Relaxed surfaces of ScTe3 (P21/m)

Miller indices refer to the conventional cell with roughly a = 5.9 Å, b = 3.8 Å, c = 11.3 Å, beta = 97.2°. A slab's termination, or an adsorbate's site, needn't be the most stable one. Unless it was free, the lattice is the bulk crystal's, which may come from another functional.

A (001) slab (2 Sc and 6 Te atoms), relaxed in r2SCAN+D4:
8
Lattice="3.7608 0 0 0 5.9992 0 0 0 22.3249" pbc="T T F"
Te 2.821 3.413 7.402
Te 2.821 0.726 7.786
Sc 0.94 2.224 9.525
Te 0.94 5.153 10.586
Te 2.821 2.24 11.739
Sc 2.821 5.17 12.8
Te 0.94 0.668 14.539
Te 0.94 3.98 14.923

A (102) slab (6 Sc and 18 Te atoms), relaxed in r2SCAN+D4:
24
Lattice="3.7608 0 0 0 17.1493 0 0 0 27.6544" pbc="T T F"
Te 2.821 6.259 7.326
Te 0.94 2.927 8.457
Te 2.821 8.007 9.383
Sc 0.94 5.619 9.562
Sc 2.821 1.977 10.456
Te 0.94 16.651 10.666
Te 2.821 11.092 11.035
Te 2.821 4.697 11.585
Te 0.94 1.315 12.656
Te 0.94 7.876 12.675
Te 2.821 13.14 12.808
Sc 0.94 10.932 13.44
Sc 2.821 6.218 14.215
Te 0.94 4.009 14.846
Te 2.821 9.273 14.98
Te 2.821 15.835 14.998
Te 0.94 12.452 16.069
Te 0.94 6.057 16.62
Te 2.821 0.498 16.988
Sc 0.94 15.172 17.198
Sc 2.821 11.53 18.092
Te 0.94 9.143 18.272
Te 2.821 14.222 19.197
Te 0.94 10.89 20.328
